Relaxed structures: P-421m BaS3(101) on I4/mcm AgAuF4(112)

1 cell of BaS3(101) on 1 of AgAuF4(112), with [010] along [11-1]; the film is strained by −1.0% and −2.4% in the plane and +1.5% along its normal. The learned potential PET-MAD placed the film on the substrate, for up to three pairs of terminations. DFT then relaxed up to 6 Å on each side of the interface, with the rest of the substrate held and the rest of the film rigid, and the same atoms of each slab alone.

The interface (14 Ag, 14 Au, 12 Ba, 56 F and 36 S atoms), relaxed in r2SCAN+rVV10:
132
Lattice="6.7072 0 0 0 7.9525 0 0 0 57.6" pbc="T T F"
F 4.978 5.96 6.505
F 5.982 0.62 7.729
F 5.985 3.348 7.726
F 2.747 5.969 8.062
Au 4.798 1.988 8.409
Au 4.679 5.963 8.376
Ag 1.364 4.028 8.503
Ag 1.357 7.897 8.507
F 6.601 5.957 8.732
F 3.572 0.632 9.093
F 3.578 3.35 9.09
F 0.774 1.988 9.781
F 4.39 5.967 10.336
F 1.537 4.582 10.901
F 1.538 7.344 10.898
F 5.234 1.992 11.368
Ag 3.804 3.983 11.636
Ag 3.807 7.946 11.635
Au 0.454 1.986 11.706
Au 0.426 5.964 11.707
F 2.383 1.984 12.001
F 6.042 4.574 12.524
F 6.042 7.355 12.524
F 3.096 5.964 12.965
F 0.16 1.988 13.643
F 3.921 0.598 14.085
F 3.921 3.379 14.085
F 0.868 5.964 14.606
Ag 6.16 0 14.905
Au 2.807 1.988 14.905
Ag 6.16 3.976 14.905
Au 2.807 5.964 14.905
F 4.745 5.964 15.205
F 1.692 0.598 15.726
F 1.692 3.379 15.726
F 5.454 1.988 16.168
F 2.517 5.964 16.846
F 6.278 4.574 17.287
F 6.278 7.355 17.287
F 3.225 1.988 17.808
Ag 1.81 0 18.108
Au 5.164 1.988 18.108
Ag 1.81 3.976 18.108
Au 5.164 5.964 18.108
F 0.395 1.988 18.407
F 4.05 4.574 18.928
F 4.05 7.355 18.928
F 1.104 5.964 19.37
F 4.874 1.988 20.048
F 1.928 0.598 20.489
F 1.928 3.379 20.489
F 5.583 5.964 21.01
Ag 4.168 0 21.31
Au 0.814 1.988 21.31
Ag 4.168 3.976 21.31
Au 0.814 5.964 21.31
F 2.753 5.964 21.609
F 6.407 0.598 22.13
F 6.407 3.379 22.13
F 3.461 1.988 22.572
F 0.524 5.964 23.25
F 4.351 4.645 23.653
F 4.36 7.41 23.746
F 1.157 2.018 24.142
Au 3.075 1.992 24.482
Au 3.245 6.005 24.502
Ag 6.548 0.015 24.559
Ag 6.472 4.016 24.592
F 4.993 2.006 24.833
F 2.116 4.573 25.196
F 2.132 7.355 25.375
F 6.295 6.061 26.012
F 2.628 1.984 26.375
F 6.639 0.95 26.868
F 5.999 3.555 27.047
Ag 1.569 4.16 27.347
Au 5.154 1.929 27.664
Ag 1.882 7.777 27.745
F 3.109 5.903 27.996
Au 6.15 6.239 28.007
F 4.24 0.324 28.222
F 3.737 2.974 28.479
F 1.327 4.212 29.535
S 1.385 0.986 29.941
F 5.761 6.433 30.019
Ba 3.578 4.827 30.203
S 2.849 0.194 31.092
S 4.403 1.481 31.312
S 6.603 4.133 31.491
S 0.97 2.421 31.793
Ba 6.516 7.345 32.356
S 5.252 4.445 33.011
S 1.968 5.207 33.572
Ba 3.221 2.335 34.183
S 6.518 1.901 34.919
S 4.378 7.302 34.877
S 1.043 0.262 35.228
S 3.139 5.674 35.221
Ba 6.542 5.255 35.978
S 5.326 2.388 36.542
S 1.972 3.051 37.221
Ba 3.187 0.186 37.784
S 4.376 5.204 38.516
S 6.537 7.718 38.551
S 3.188 3.528 38.821
S 1.031 6.054 38.856
Ba 6.542 3.119 39.592
S 5.326 0.251 40.155
S 1.972 0.914 40.835
Ba 3.187 6.002 41.398
S 4.376 3.067 42.13
S 6.537 5.581 42.165
S 3.188 1.391 42.435
S 1.031 3.917 42.47
Ba 6.542 0.982 43.206
S 5.326 6.066 43.769
S 1.972 6.73 44.449
Ba 3.187 3.865 45.011
S 4.376 0.93 45.743
S 6.538 3.452 45.766
S 1.045 1.804 46.095
S 3.178 7.217 46.061
Ba 6.549 6.844 46.818
S 5.305 3.945 47.358
S 1.99 4.571 48.028
Ba 3.229 1.648 48.68
S 6.459 1.431 49.411
S 4.366 6.707 49.421
S 3.115 5.099 49.69
S 0.966 7.73 49.767
Ba 6.528 4.701 50.208
S 5.346 1.959 51.069

The strained slab of P-421m BaS3(101) alone (12 Ba and 36 S atoms), relaxed in r2SCAN+rVV10:
48
Lattice="6.7072 0 0 0 7.9525 0 0 0 34.56" pbc="T T F"
S 1.61 7.541 6.732
Ba 2.806 4.809 7.565
S 3.955 1.769 8.018
S 6.1 4.433 8.096
S 2.724 0.133 8.39
S 0.637 2.811 8.357
Ba 6.205 7.857 9.1
S 4.961 4.934 9.758
S 1.574 5.565 10.426
Ba 2.818 2.674 10.95
S 6.148 2.3 11.712
S 4.017 7.701 11.698
S 0.654 0.644 12.013
S 2.806 6.049 12.021
Ba 6.16 5.637 12.768
S 4.943 2.77 13.331
S 1.589 3.433 14.011
Ba 2.804 0.568 14.574
S 6.154 0.147 15.341
S 3.994 5.585 15.306
S 2.805 3.91 15.611
S 0.648 6.436 15.646
Ba 6.16 3.5 16.382
S 4.943 0.633 16.945
S 1.589 1.296 17.625
Ba 2.804 6.383 18.187
S 3.994 3.448 18.919
S 6.154 5.963 18.954
S 2.805 1.773 19.224
S 0.648 4.299 19.259
Ba 6.16 1.363 19.995
S 4.943 6.448 20.558
S 1.589 7.111 21.238
Ba 2.804 4.246 21.801
S 3.994 1.311 22.533
S 6.155 3.834 22.556
S 0.662 2.186 22.884
S 2.795 7.599 22.85
Ba 6.166 7.225 23.607
S 4.922 4.327 24.147
S 1.608 4.953 24.817
Ba 2.846 2.03 25.469
S 6.076 1.812 26.201
S 3.983 7.089 26.21
S 2.732 5.481 26.48
S 0.584 0.159 26.557
Ba 6.145 5.083 26.997
S 4.963 2.341 27.858
